Relaxed surfaces of Pt6B (C2/c)

Miller indices refer to the conventional cell with roughly a = 5.0 Å, b = 8.7 Å, c = 9.6 Å, beta = 100.0°. A slab's termination, or an adsorbate's site, needn't be the most stable one. Unless it was free, the lattice is the bulk crystal's, which may come from another functional.

A (001) slab with C added as an adsorbate (2 B, 1 C and 12 Pt atoms), relaxed in RPBE with the first 7 atoms held:
15
Lattice="5.031 0 0 -2.4782 4.3783 0 0 0 21.4136" pbc="T T F"
Pt 0.22 4.069 5.732
Pt 0.234 1.036 5.84
Pt 2.792 2.514 5.835
B 1.015 2.647 7.013
Pt 1.829 1.203 8.334
Pt -0.737 2.736 8.266
Pt 1.827 4.214 8.262
Pt 0.774 0.056 10.626
Pt 0.751 3.048 10.602
Pt 3.313 1.55 10.676
B 1.54 1.507 11.893
Pt 2.399 3.212 12.974
Pt -0.149 1.985 13.265
Pt 2.075 0.365 13.632
C 3.979 0.358 13.714

A (001) slab with C added as an adsorbate (2 B, 1 C and 12 Pt atoms), relaxed in RPBE with the first 7 atoms held:
15
Lattice="5.031 0 0 -2.4782 4.3783 0 0 0 21.4136" pbc="T T F"
Pt 0.22 4.069 5.732
Pt 0.234 1.036 5.84
Pt 2.792 2.514 5.835
B 1.015 2.647 7.013
Pt 1.829 1.203 8.334
Pt -0.737 2.736 8.266
Pt 1.827 4.214 8.262
Pt 3.436 1.544 10.626
Pt 0.835 3.047 10.615
Pt 0.846 0.056 10.656
B 1.64 1.606 11.864
Pt 2.669 0.081 13.047
Pt 2.89 2.926 13.143
Pt 0.371 1.755 13.606
C 4.447 0.111 13.761

A (001) slab (2 B and 12 Pt atoms), relaxed in RPBE with the first 7 atoms held:
14
Lattice="5.031 0 0 -2.4782 4.3783 0 0 0 21.4136" pbc="T T F"
Pt 0.22 4.069 5.732
Pt 0.234 1.036 5.84
Pt 2.792 2.514 5.835
B 1.015 2.647 7.013
Pt 1.829 1.203 8.334
Pt -0.737 2.736 8.266
Pt 1.827 4.214 8.262
Pt 0.769 0.075 10.628
Pt 3.343 1.559 10.625
Pt 0.772 3.091 10.576
B 1.596 1.63 11.883
Pt -0.188 1.744 13.049
Pt 2.39 3.235 13.047
Pt 2.395 0.192 13.143
